Relaxed structures from a DFT study of these cases:
- (2,4-dimethylpentadienyl)(ethylcyclopentadienyl)ruthenium adsorbed on a full inhibitor layer of bis(dimethylamino)dimethylsilane (bound by SiMe2(NMe2)2 → SiC4H12N* + C2H6N*; 1.1 per nm²) on bare TiN(100)
- the reaction [C2H6N]* + Ru(EtCp)(dmpd) → dmpd* + [C2H6N]Ru(EtCp) (Ru(EtCp)(dmpd) = (2,4-dimethylpentadienyl)(ethylcyclopentadienyl)ruthenium) at a full inhibitor layer of bis(dimethylamino)dimethylsilane (bound by SiMe2(NMe2)2 → SiC4H12N* + C2H6N*; 1.1 per nm²) on bare TiN(100)
- (2,4-dimethylpentadienyl)(ethylcyclopentadienyl)ruthenium adsorbed on a full inhibitor layer of bis(dimethylamino)dimethylsilane (bound by SiMe2(NMe2)2 → SiC4H12N* + C2H6N*; 1.1 per nm²), less one molecule per cell, on bare TiN(100)
- the reaction Ru(EtCp)(dmpd) → Ru(EtCp)* + dmpd* (Ru(EtCp)(dmpd) = (2,4-dimethylpentadienyl)(ethylcyclopentadienyl)ruthenium) at a full inhibitor layer of bis(dimethylamino)dimethylsilane (bound by SiMe2(NMe2)2 → SiC4H12N* + C2H6N*; 1.1 per nm²), less one molecule per cell, on bare TiN(100)
- the reaction [C2H6N]* + Ru(EtCp)(dmpd) → dmpd* + [C2H6N]Ru(EtCp)* (Ru(EtCp)(dmpd) = (2,4-dimethylpentadienyl)(ethylcyclopentadienyl)ruthenium) at a full inhibitor layer of bis(dimethylamino)dimethylsilane (bound by SiMe2(NMe2)2 → SiC4H12N* + C2H6N*; 1.1 per nm²), less one molecule per cell, on bare TiN(100)

They can include metastable forms and reference structures, such as a clean host or a free molecule. Learned potentials proposed many of the starting structures, and made any amorphous part.

A slab (C20H38N82RuSiTi80), relaxed in r2SCAN+rVV10 with the first 80 atoms held:
222
Lattice="13.3585 0 0 0 13.3585 0 0 0 27.5" pbc="T T F"
N 0 0 6
N 6.679 0 6
Ti 4.676 0.668 6
Ti 11.355 0.668 6
N 2.672 1.336 6
N 9.351 1.336 6
Ti 0.668 2.004 6
Ti 7.347 2.004 6
N 5.343 2.672 6
N 12.023 2.672 6
Ti 3.34 3.34 6
Ti 10.019 3.34 6
N 1.336 4.008 6
N 8.015 4.008 6
Ti 6.011 4.676 6
Ti 12.691 4.676 6
N 4.008 5.343 6
N 10.687 5.343 6
Ti 2.004 6.011 6
Ti 8.683 6.011 6
N 0 6.679 6
N 6.679 6.679 6
Ti 4.676 7.347 6
Ti 11.355 7.347 6
N 2.672 8.015 6
N 9.351 8.015 6
Ti 0.668 8.683 6
Ti 7.347 8.683 6
N 5.343 9.351 6
N 12.023 9.351 6
Ti 3.34 10.019 6
Ti 10.019 10.019 6
N 1.336 10.687 6
N 8.015 10.687 6
Ti 6.011 11.355 6
Ti 12.691 11.355 6
N 4.008 12.023 6
N 10.687 12.023 6
Ti 2.004 12.691 6
Ti 8.683 12.691 6
Ti 0 0 8.112
Ti 6.679 0 8.112
N 4.676 0.668 8.112
N 11.355 0.668 8.112
Ti 2.672 1.336 8.112
Ti 9.351 1.336 8.112
N 0.668 2.004 8.112
N 7.347 2.004 8.112
Ti 5.343 2.672 8.112
Ti 12.023 2.672 8.112
N 3.34 3.34 8.112
N 10.019 3.34 8.112
Ti 1.336 4.008 8.112
Ti 8.015 4.008 8.112
N 6.011 4.676 8.112
N 12.691 4.676 8.112
Ti 4.008 5.343 8.112
Ti 10.687 5.343 8.112
N 2.004 6.011 8.112
N 8.683 6.011 8.112
Ti 0 6.679 8.112
Ti 6.679 6.679 8.112
N 4.676 7.347 8.112
N 11.355 7.347 8.112
Ti 2.672 8.015 8.112
Ti 9.351 8.015 8.112
N 0.668 8.683 8.112
N 7.347 8.683 8.112
Ti 5.343 9.351 8.112
Ti 12.023 9.351 8.112
N 3.34 10.019 8.112
N 10.019 10.019 8.112
Ti 1.336 10.687 8.112
Ti 8.015 10.687 8.112
N 6.011 11.355 8.112
N 12.691 11.355 8.112
Ti 4.008 12.023 8.112
Ti 10.687 12.023 8.112
N 2.004 12.691 8.112
N 8.683 12.691 8.112
N 0.002 0.002 10.241
Ti 4.694 0.659 10.223
Ti 11.382 0.687 10.212
N 2.665 1.334 10.249
N 9.356 1.34 10.23
Ti 0.634 2.012 10.229
Ti 7.338 1.993 10.235
N 5.342 2.668 10.24
Ti 3.341 3.327 10.217
Ti 10.056 3.342 10.216
N 8.025 4.005 10.243
Ti 6.009 4.67 10.228
N 4.006 5.35 10.234
Ti 1.992 6.009 10.203
Ti 8.685 6.015 10.208
N 6.681 6.678 10.237
Ti 11.367 7.331 10.211
Ti 4.688 7.37 10.207
N 2.674 8.019 10.228
N 9.344 8.015 10.239
Ti 0.668 8.696 10.203
Ti 7.308 8.698 10.217
N 12.021 9.353 10.231
Ti 3.381 10.02 10.226
Ti 10.019 10.011 10.21
N 1.342 10.689 10.238
N 8.016 10.685 10.235
Ti 6.007 11.355 10.239
Ti 12.688 11.37 10.216
N 4.006 12.028 10.235
N 10.684 12.027 10.225
Ti 1.994 12.697 10.242
Ti 8.666 12.695 10.235
N 6.68 13.355 10.246
N 12.02 2.672 10.276
N 1.331 4.006 10.27
Ti 12.68 4.648 10.305
N 10.688 5.343 10.276
N 0.002 6.675 10.257
N 5.346 9.354 10.258
N 11.339 0.629 12.243
Ti 9.373 1.349 12.22
Ti 2.591 1.353 12.228
Ti 5.366 2.762 12.236
Ti 8.018 4.007 12.228
Ti 4 5.349 12.218
Ti 6.677 6.663 12.228
Ti 2.693 8.032 12.21
Ti 9.351 8.022 12.22
Ti 12.014 9.362 12.214
Ti 1.315 10.694 12.22
Ti 8.017 10.672 12.222
Ti 3.973 11.93 12.24
Ti 10.67 12.006 12.222
Ti 1.361 4.013 12.329
N 12.682 4.668 12.281
Ti 10.656 5.354 12.335
N 2.043 6.041 12.304
Ti 0.028 6.737 12.317
N 4.671 7.328 12.329
N 11.34 7.386 12.328
N 6.015 11.359 12.344
Ti 6.809 13.349 12.324
Ti 13.331 13.341 12.311
N 0.665 1.998 12.369
N 7.354 2.017 12.374
N 3.335 3.34 12.39
N 10.012 3.342 12.356
N 6.013 4.681 12.407
N 8.689 6.017 12.397
N 0.668 8.691 12.381
N 7.353 8.677 12.358
N 3.333 10.018 12.37
N 10.016 10.008 12.383
N 12.684 11.346 12.367
N 2.006 12.69 12.376
N 8.704 12.684 12.392
Ti 5.368 9.327 12.542
Ti 12 2.666 12.63
N 4.654 0.678 12.685
Ru 12.906 5.005 14.148
H 10.315 1.377 14.314
Si 4.865 0.451 14.394
H 10.31 12.462 14.443
N 5.327 9.174 14.526
N 6.582 0.029 14.649
H 3.968 11.421 14.628
C 11.308 1.624 14.735
H 3.229 9.142 14.695
H 3.043 5.921 14.772
H 6.249 11.299 14.842
C 0.041 0.23 14.905
C 12.047 0.339 14.854
H 0.659 1.122 14.877
H 7.236 2.032 14.895
H 0.906 7.578 14.903
H 7.401 9.126 14.881
H 4.926 2.909 15.011
H 11.768 11.531 14.963
H 7.933 11.832 15.057
C 3.835 12.408 15.092
C 11.214 12.464 15.076
H 2.774 12.66 15.076
H 8.47 0.805 15.175
H 2.811 4.226 15.167
C 4.122 8.779 15.216
H 0.506 12.644 15.167
C 7.412 1.044 15.314
H 3.372 2.159 15.343
C 0.465 6.688 15.336
H 4.048 7.682 15.307
C 6.467 8.77 15.317
C 6.883 12.082 15.254
C 4.453 1.989 15.373
H 9.237 3.249 15.359
H 6.544 7.667 15.401
C 2.635 5.242 15.53
C 1.166 5.483 15.65
H 11.681 7.27 15.617
C 12.463 6.535 15.737
C 10.98 2.255 16.039
H 4.136 12.261 16.135
H 10.797 12.502 16.09
C 9.88 3.011 16.2
H 4.086 9.182 16.242
C 0.228 4.599 16.265
C 12.321 5.245 16.321
H 6.398 9.154 16.348
H 6.753 12.114 16.344
H 7.221 1.071 16.394
H 4.743 1.867 16.421
H 0.465 3.617 16.636
H 11.407 4.821 16.697
H 4.447 5.299 16.732
C 3.371 5.446 16.855
H 12.893 1.902 16.99
C 11.833 1.935 17.236
H 9.63 3.453 17.157
H 3.207 6.453 17.241
H 11.586 0.939 17.619
H 3.013 4.739 17.606
H 11.674 2.651 18.043

A slab (C20H38N82RuSiTi80), relaxed in r2SCAN+rVV10 with the first 80 atoms held:
222
Lattice="13.3585 0 0 0 13.3585 0 0 0 27.5" pbc="T T F"
N 0 0 6
N 6.679 0 6
Ti 4.676 0.668 6
Ti 11.355 0.668 6
N 2.672 1.336 6
N 9.351 1.336 6
Ti 0.668 2.004 6
Ti 7.347 2.004 6
N 5.343 2.672 6
N 12.023 2.672 6
Ti 3.34 3.34 6
Ti 10.019 3.34 6
N 1.336 4.008 6
N 8.015 4.008 6
Ti 6.011 4.676 6
Ti 12.691 4.676 6
N 4.008 5.343 6
N 10.687 5.343 6
Ti 2.004 6.011 6
Ti 8.683 6.011 6
N 0 6.679 6
N 6.679 6.679 6
Ti 4.676 7.347 6
Ti 11.355 7.347 6
N 2.672 8.015 6
N 9.351 8.015 6
Ti 0.668 8.683 6
Ti 7.347 8.683 6
N 5.343 9.351 6
N 12.023 9.351 6
Ti 3.34 10.019 6
Ti 10.019 10.019 6
N 1.336 10.687 6
N 8.015 10.687 6
Ti 6.011 11.355 6
Ti 12.691 11.355 6
N 4.008 12.023 6
N 10.687 12.023 6
Ti 2.004 12.691 6
Ti 8.683 12.691 6
Ti 0 0 8.112
Ti 6.679 0 8.112
N 4.676 0.668 8.112
N 11.355 0.668 8.112
Ti 2.672 1.336 8.112
Ti 9.351 1.336 8.112
N 0.668 2.004 8.112
N 7.347 2.004 8.112
Ti 5.343 2.672 8.112
Ti 12.023 2.672 8.112
N 3.34 3.34 8.112
N 10.019 3.34 8.112
Ti 1.336 4.008 8.112
Ti 8.015 4.008 8.112
N 6.011 4.676 8.112
N 12.691 4.676 8.112
Ti 4.008 5.343 8.112
Ti 10.687 5.343 8.112
N 2.004 6.011 8.112
N 8.683 6.011 8.112
Ti 0 6.679 8.112
Ti 6.679 6.679 8.112
N 4.676 7.347 8.112
N 11.355 7.347 8.112
Ti 2.672 8.015 8.112
Ti 9.351 8.015 8.112
N 0.668 8.683 8.112
N 7.347 8.683 8.112
Ti 5.343 9.351 8.112
Ti 12.023 9.351 8.112
N 3.34 10.019 8.112
N 10.019 10.019 8.112
Ti 1.336 10.687 8.112
Ti 8.015 10.687 8.112
N 6.011 11.355 8.112
N 12.691 11.355 8.112
Ti 4.008 12.023 8.112
Ti 10.687 12.023 8.112
N 2.004 12.691 8.112
N 8.683 12.691 8.112
Ti 11.383 0.649 10.216
Ti 4.695 0.657 10.225
N 2.673 1.33 10.247
N 9.359 1.339 10.236
Ti 0.653 1.986 10.224
Ti 7.33 1.992 10.229
N 5.338 2.668 10.237
Ti 3.339 3.329 10.218
Ti 10.033 3.346 10.207
N 8.017 4.007 10.233
Ti 6.005 4.669 10.227
N 4.005 5.352 10.238
Ti 1.997 6.011 10.208
Ti 8.682 6.02 10.202
N 6.678 6.68 10.237
Ti 11.361 7.329 10.206
Ti 4.684 7.373 10.207
N 2.673 8.018 10.236
N 9.345 8.022 10.238
Ti 0.666 8.691 10.209
Ti 7.309 8.7 10.217
N 12.023 9.355 10.234
Ti 3.381 10.018 10.23
Ti 10.023 10.024 10.221
N 1.342 10.684 10.237
N 8.018 10.687 10.236
Ti 6.009 11.351 10.24
Ti 12.693 11.386 10.211
N 4.004 12.026 10.242
N 10.682 12.024 10.235
Ti 1.98 12.696 10.233
Ti 8.666 12.697 10.235
N 0.002 13.357 10.25
N 6.679 13.352 10.241
N 12.023 2.669 10.269
N 1.336 4.004 10.271
Ti 12.695 4.675 10.279
N 10.684 5.342 10.258
N 0.004 6.682 10.259
N 5.346 9.354 10.259
Ti 2.587 1.351 12.232
Ti 9.362 1.358 12.218
Ti 5.361 2.765 12.236
Ti 8.02 4.007 12.218
N 12.69 4.677 12.229
Ti 3.999 5.351 12.222
Ti 6.674 6.663 12.226
Ti 2.684 8.026 12.227
Ti 9.351 8.023 12.218
Ti 12.015 9.353 12.214
Ti 1.315 10.688 12.22
Ti 8.019 10.674 12.226
Ti 3.983 11.926 12.242
Ti 12.026 2.637 12.33
N 9.995 3.332 12.348
Ti 1.366 4.025 12.33
Ti 10.645 5.349 12.316
N 2.03 6.031 12.344
Ti 0.019 6.717 12.318
N 4.671 7.327 12.33
N 11.335 7.383 12.324
N 12.681 11.332 12.321
N 6.016 11.358 12.347
Ti 10.678 12.021 12.251
Ti 6.806 13.351 12.316
N 11.35 0.674 12.374
N 0.675 1.982 12.365
N 7.351 2.016 12.365
N 3.333 3.341 12.394
N 6.011 4.684 12.405
N 8.686 6.016 12.39
N 0.663 8.686 12.394
N 7.355 8.677 12.357
N 3.334 10.017 12.375
N 10.018 10.01 12.387
N 2.014 12.685 12.355
N 8.704 12.687 12.39
Ti 5.369 9.323 12.548
Ti 13.337 13.333 12.467
N 4.664 0.675 12.684
Ru 12.621 4.828 14.109
Si 4.911 0.51 14.399
N 5.341 9.16 14.528
H 10.555 12.73 14.454
N 6.636 0.075 14.64
H 0.453 11.952 14.609
H 3.246 9.085 14.702
H 4.068 11.492 14.695
C 0.117 12.997 14.703
H 11.482 11.248 14.827
H 6.283 11.35 14.845
H 7.334 2.067 14.862
H 5.135 2.975 14.93
H 7.417 9.173 14.878
H 0.958 0.249 15.016
H 7.975 11.864 15.037
H 8.563 0.812 15.068
C 3.893 12.485 15.137
H 2.824 12.697 15.091
H 3.512 2.379 15.229
C 4.146 8.725 15.21
C 6.93 12.125 15.248
C 11.154 12.213 15.226
C 7.516 1.074 15.265
C 4.57 2.113 15.305
H 4.087 7.622 15.276
C 6.493 8.801 15.323
H 11.882 7.342 15.446
H 1.249 7.505 15.368
H 6.599 7.703 15.426
H 2.178 6.037 15.609
C 12.337 13.066 15.615
H 10.134 5.293 15.669
C 12.131 6.314 15.674
C 11.206 5.23 15.786
C 0.091 5.814 15.922
C 1.344 6.621 16.01
C 11.947 4.057 16.111
H 10.477 12.025 16.061
H 1.439 1.724 16.237
C 13.321 4.418 16.201
H 4.107 9.106 16.243
H 4.169 12.369 16.191
H 11.549 3.066 16.258
H 6.417 9.202 16.346
H 6.812 12.161 16.339
H 7.379 1.093 16.353
H 4.818 2.008 16.366
H 0.774 3.756 16.455
C 12.207 0.427 16.766
H 1.681 0.217 17.106
H 11.228 0.38 17.242
C 1.27 1.226 17.195
C 1.647 7.051 17.447
C 13.167 1.184 17.548
H 2.569 7.632 17.499
H 0.836 7.661 17.848
H 1.828 1.763 17.964
H 1.757 6.179 18.094
C 12.752 1.823 18.659
H 11.71 1.811 18.959
H 0.083 2.374 19.286

A slab (C6H18N82SiTi80), relaxed in r2SCAN+rVV10 with the first 80 atoms held:
187
Lattice="13.3585 0 0 0 13.3585 0 0 0 25" pbc="T T F"
N 0 0 6
N 6.679 0 6
Ti 4.676 0.668 6
Ti 11.355 0.668 6
N 2.672 1.336 6
N 9.351 1.336 6
Ti 0.668 2.004 6
Ti 7.347 2.004 6
N 5.343 2.672 6
N 12.023 2.672 6
Ti 3.34 3.34 6
Ti 10.019 3.34 6
N 1.336 4.008 6
N 8.015 4.008 6
Ti 6.011 4.676 6
Ti 12.691 4.676 6
N 4.008 5.343 6
N 10.687 5.343 6
Ti 2.004 6.011 6
Ti 8.683 6.011 6
N 0 6.679 6
N 6.679 6.679 6
Ti 4.676 7.347 6
Ti 11.355 7.347 6
N 2.672 8.015 6
N 9.351 8.015 6
Ti 0.668 8.683 6
Ti 7.347 8.683 6
N 5.343 9.351 6
N 12.023 9.351 6
Ti 3.34 10.019 6
Ti 10.019 10.019 6
N 1.336 10.687 6
N 8.015 10.687 6
Ti 6.011 11.355 6
Ti 12.691 11.355 6
N 4.008 12.023 6
N 10.687 12.023 6
Ti 2.004 12.691 6
Ti 8.683 12.691 6
Ti 0 0 8.112
Ti 6.679 0 8.112
N 4.676 0.668 8.112
N 11.355 0.668 8.112
Ti 2.672 1.336 8.112
Ti 9.351 1.336 8.112
N 0.668 2.004 8.112
N 7.347 2.004 8.112
Ti 5.343 2.672 8.112
Ti 12.023 2.672 8.112
N 3.34 3.34 8.112
N 10.019 3.34 8.112
Ti 1.336 4.008 8.112
Ti 8.015 4.008 8.112
N 6.011 4.676 8.112
N 12.691 4.676 8.112
Ti 4.008 5.343 8.112
Ti 10.687 5.343 8.112
N 2.004 6.011 8.112
N 8.683 6.011 8.112
Ti 0 6.679 8.112
Ti 6.679 6.679 8.112
N 4.676 7.347 8.112
N 11.355 7.347 8.112
Ti 2.672 8.015 8.112
Ti 9.351 8.015 8.112
N 0.668 8.683 8.112
N 7.347 8.683 8.112
Ti 5.343 9.351 8.112
Ti 12.023 9.351 8.112
N 3.34 10.019 8.112
N 10.019 10.019 8.112
Ti 1.336 10.687 8.112
Ti 8.015 10.687 8.112
N 6.011 11.355 8.112
N 12.691 11.355 8.112
Ti 4.008 12.023 8.112
Ti 10.687 12.023 8.112
N 2.004 12.691 8.112
N 8.683 12.691 8.112
Ti 4.692 0.663 10.226
Ti 11.356 0.667 10.212
N 2.677 1.331 10.24
N 9.355 1.338 10.234
Ti 0.67 2.004 10.223
Ti 7.341 1.991 10.233
N 5.344 2.669 10.238
N 12.022 2.673 10.237
Ti 3.341 3.329 10.223
Ti 10.019 3.344 10.213
N 1.334 4.009 10.237
N 8.016 4.01 10.236
Ti 6.007 4.672 10.227
Ti 12.688 4.68 10.216
N 10.686 5.346 10.237
N 4.007 5.351 10.238
Ti 2.005 6.011 10.217
Ti 8.688 6.02 10.216
N 0.003 6.68 10.239
N 6.679 6.68 10.238
Ti 11.359 7.347 10.221
Ti 4.682 7.373 10.208
N 2.67 8.015 10.237
N 9.343 8.019 10.24
Ti 0.664 8.685 10.22
Ti 7.311 8.696 10.221
N 12.023 9.352 10.237
Ti 3.374 10.012 10.23
Ti 10.022 10.013 10.217
N 1.341 10.684 10.238
N 8.015 10.686 10.239
Ti 6.001 11.352 10.242
Ti 12.688 11.355 10.211
N 4.008 12.024 10.239
N 10.682 12.023 10.238
Ti 2.01 12.69 10.231
Ti 8.663 12.699 10.235
N 6.678 13.353 10.243
N 13.357 13.357 10.239
N 5.344 9.353 10.262
Ti 2.58 1.367 12.23
Ti 9.376 1.357 12.225
Ti 12.033 2.673 12.23
Ti 5.36 2.768 12.233
Ti 1.334 4.024 12.228
Ti 8.032 4.013 12.224
Ti 3.987 5.35 12.224
Ti 10.685 5.343 12.23
Ti 0.002 6.68 12.232
Ti 6.678 6.664 12.228
Ti 2.671 8.02 12.23
Ti 9.356 8.012 12.226
Ti 12.021 9.355 12.23
Ti 1.309 10.687 12.222
Ti 8.018 10.671 12.226
Ti 3.972 11.931 12.24
Ti 10.679 12.025 12.229
Ti 13.345 13.345 12.229
N 4.667 7.324 12.328
Ti 6.808 13.347 12.315
N 11.359 0.671 12.385
N 0.662 2.007 12.4
N 7.353 2.017 12.371
N 3.334 3.343 12.386
N 10.026 3.345 12.389
N 6.011 4.684 12.403
N 12.69 4.682 12.385
N 2 6.017 12.388
N 8.689 6.015 12.387
N 11.354 7.348 12.386
N 0.662 8.684 12.387
N 7.355 8.676 12.364
N 3.328 10.016 12.372
N 10.02 10.012 12.388
N 6.014 11.358 12.351
N 12.685 11.353 12.387
N 1.996 12.691 12.386
N 8.709 12.687 12.4
Ti 5.359 9.324 12.54
N 4.657 0.678 12.684
Si 4.901 0.525 14.393
N 5.284 9.152 14.529
N 6.614 0.058 14.648
H 3.188 9.088 14.681
H 3.96 11.541 14.728
H 7.344 2.036 14.864
H 5.143 2.998 14.909
H 7.354 9.148 14.902
H 6.221 11.339 14.852
H 7.92 11.821 15.05
H 8.55 0.76 15.075
H 2.782 12.808 15.121
H 4.008 7.583 15.178
C 4.08 8.689 15.176
C 3.84 12.544 15.164
C 7.508 1.042 15.272
C 4.591 2.135 15.302
H 3.531 2.399 15.255
C 6.425 8.761 15.323
C 6.88 12.104 15.257
H 6.531 7.658 15.386
H 4.033 9.009 16.23
H 4.125 12.429 16.215
H 6.759 12.143 16.348
H 7.37 1.067 16.361
H 4.871 2.034 16.355
H 6.338 9.122 16.361

A slab (C20H38N82RuSiTi80), relaxed in r2SCAN+rVV10 with the first 80 atoms held:
222
Lattice="13.3585 0 0 0 13.3585 0 0 0 27.5" pbc="T T F"
N 0 0 6
N 6.679 0 6
Ti 4.676 0.668 6
Ti 11.355 0.668 6
N 2.672 1.336 6
N 9.351 1.336 6
Ti 0.668 2.004 6
Ti 7.347 2.004 6
N 5.343 2.672 6
N 12.023 2.672 6
Ti 3.34 3.34 6
Ti 10.019 3.34 6
N 1.336 4.008 6
N 8.015 4.008 6
Ti 6.011 4.676 6
Ti 12.691 4.676 6
N 4.008 5.343 6
N 10.687 5.343 6
Ti 2.004 6.011 6
Ti 8.683 6.011 6
N 0 6.679 6
N 6.679 6.679 6
Ti 4.676 7.347 6
Ti 11.355 7.347 6
N 2.672 8.015 6
N 9.351 8.015 6
Ti 0.668 8.683 6
Ti 7.347 8.683 6
N 5.343 9.351 6
N 12.023 9.351 6
Ti 3.34 10.019 6
Ti 10.019 10.019 6
N 1.336 10.687 6
N 8.015 10.687 6
Ti 6.011 11.355 6
Ti 12.691 11.355 6
N 4.008 12.023 6
N 10.687 12.023 6
Ti 2.004 12.691 6
Ti 8.683 12.691 6
Ti 0 0 8.112
Ti 6.679 0 8.112
N 4.676 0.668 8.112
N 11.355 0.668 8.112
Ti 2.672 1.336 8.112
Ti 9.351 1.336 8.112
N 0.668 2.004 8.112
N 7.347 2.004 8.112
Ti 5.343 2.672 8.112
Ti 12.023 2.672 8.112
N 3.34 3.34 8.112
N 10.019 3.34 8.112
Ti 1.336 4.008 8.112
Ti 8.015 4.008 8.112
N 6.011 4.676 8.112
N 12.691 4.676 8.112
Ti 4.008 5.343 8.112
Ti 10.687 5.343 8.112
N 2.004 6.011 8.112
N 8.683 6.011 8.112
Ti 0 6.679 8.112
Ti 6.679 6.679 8.112
N 4.676 7.347 8.112
N 11.355 7.347 8.112
Ti 2.672 8.015 8.112
Ti 9.351 8.015 8.112
N 0.668 8.683 8.112
N 7.347 8.683 8.112
Ti 5.343 9.351 8.112
Ti 12.023 9.351 8.112
N 3.34 10.019 8.112
N 10.019 10.019 8.112
Ti 1.336 10.687 8.112
Ti 8.015 10.687 8.112
N 6.011 11.355 8.112
N 12.691 11.355 8.112
Ti 4.008 12.023 8.112
Ti 10.687 12.023 8.112
N 2.004 12.691 8.112
N 8.683 12.691 8.112
N 13.356 0.003 10.239
Ti 4.691 0.667 10.228
Ti 11.355 0.672 10.204
N 2.671 1.336 10.246
N 9.352 1.339 10.226
Ti 0.659 2.027 10.247
Ti 7.336 1.987 10.231
N 5.34 2.669 10.232
Ti 3.331 3.328 10.231
Ti 10.043 3.36 10.203
N 8.016 4.006 10.226
Ti 6.003 4.668 10.219
N 4.005 5.353 10.225
Ti 1.984 5.998 10.214
Ti 8.705 6.015 10.207
N 6.682 6.679 10.235
Ti 11.365 7.316 10.242
Ti 4.681 7.38 10.199
N 2.669 8.018 10.226
N 9.348 8.015 10.239
Ti 0.66 8.676 10.23
Ti 7.312 8.697 10.217
N 12.021 9.342 10.243
Ti 3.374 10.021 10.223
Ti 10.025 10.006 10.216
N 1.341 10.683 10.239
N 8.017 10.681 10.235
Ti 6.004 11.35 10.236
Ti 12.691 11.354 10.211
N 4.008 12.029 10.24
N 10.682 12.021 10.236
Ti 2.007 12.696 10.227
Ti 8.658 12.688 10.229
N 6.675 13.351 10.239
N 12.023 2.68 10.286
N 1.329 4.01 10.257
Ti 12.681 4.681 10.258
N 10.693 5.341 10.287
N 0.001 6.676 10.253
N 5.344 9.355 10.257
Ti 9.36 1.339 12.208
Ti 2.577 1.361 12.237
Ti 5.364 2.772 12.236
Ti 8.019 4.008 12.209
Ti 4.005 5.358 12.2
Ti 6.667 6.671 12.217
Ti 2.687 8.033 12.209
Ti 9.359 8.009 12.222
Ti 12.024 9.361 12.236
Ti 1.312 10.687 12.224
Ti 8.018 10.668 12.224
Ti 3.973 11.939 12.235
Ti 10.676 12.016 12.223
Ti 13.342 13.344 12.229
N 11.353 0.651 12.328
N 9.967 3.314 12.253
Ti 1.349 4.036 12.324
N 2.037 6.038 12.275
N 8.669 6.018 12.322
Ti 0.012 6.692 12.29
N 4.67 7.331 12.321
N 6.013 11.357 12.348
Ti 6.804 13.336 12.311
N 0.658 1.998 12.418
N 7.345 2.01 12.358
Ti 12.012 2.679 12.367
N 3.343 3.347 12.376
N 6.013 4.692 12.394
N 12.719 4.69 12.403
N 11.342 7.357 12.389
N 0.67 8.689 12.398
N 7.354 8.674 12.362
N 3.333 10.024 12.367
N 10.019 10.009 12.385
N 12.684 11.353 12.389
N 1.998 12.692 12.387
N 8.708 12.678 12.396
Ti 10.675 5.309 12.471
Ti 5.36 9.333 12.547
N 4.657 0.676 12.684
H 10.549 2.12 14.266
Si 4.964 0.646 14.394
H 2.548 4.539 14.401
H 1.422 7.018 14.534
N 5.283 9.147 14.526
N 6.64 0.062 14.633
H 9.156 4.024 14.555
Ru 11.868 4.488 14.61
H 5.51 3.126 14.677
H 9.382 5.827 14.661
H 3.188 9.08 14.676
H 12.205 1.8 14.776
H 7.499 1.994 14.848
C 11.355 2.489 14.937
C 1.602 4.807 14.859
C 9.819 4.847 14.861
H 7.353 9.163 14.908
H 6.123 11.367 14.858
H 3.857 11.802 14.916
H 8.627 0.643 14.983
C 1.048 6.106 14.976
H 7.847 11.75 15.039
C 7.616 0.985 15.231
H 1.78 2.08 15.228
C 4.881 2.359 15.153
H 3.861 2.74 15.152
H 4.008 7.572 15.164
C 4.079 8.677 15.169
H 2.776 13.164 15.228
C 6.426 8.762 15.322
C 6.827 12.098 15.25
C 3.815 12.833 15.294
H 6.544 7.661 15.376
C 0.878 3.94 15.728
C 13.342 6.051 15.898
C 1.239 2.531 16.069
H 10.346 0.212 16.245
H 0.334 1.93 16.201
H 5.224 2.309 16.192
C 10.442 4.704 16.166
H 4.031 8.988 16.224
H 7.531 1.001 16.325
C 10.8 2.315 16.323
H 12.785 6.903 16.256
H 6.72 12.156 16.342
C 13.272 4.717 16.405
H 6.331 9.115 16.361
H 4.092 12.778 16.352
H 10.505 6.847 16.464
C 10.787 0.948 16.926
C 10.313 3.42 16.894
H 11.811 0.604 17.114
C 10.427 5.93 17.051
H 12.696 4.37 17.248
H 2.956 3.082 17.29
C 2.072 2.445 17.352
H 2.397 1.42 17.546
H 9.478 5.969 17.6
H 11.226 5.928 17.797
H 10.24 0.919 17.87
H 9.848 3.405 17.879
H 1.484 2.783 18.206
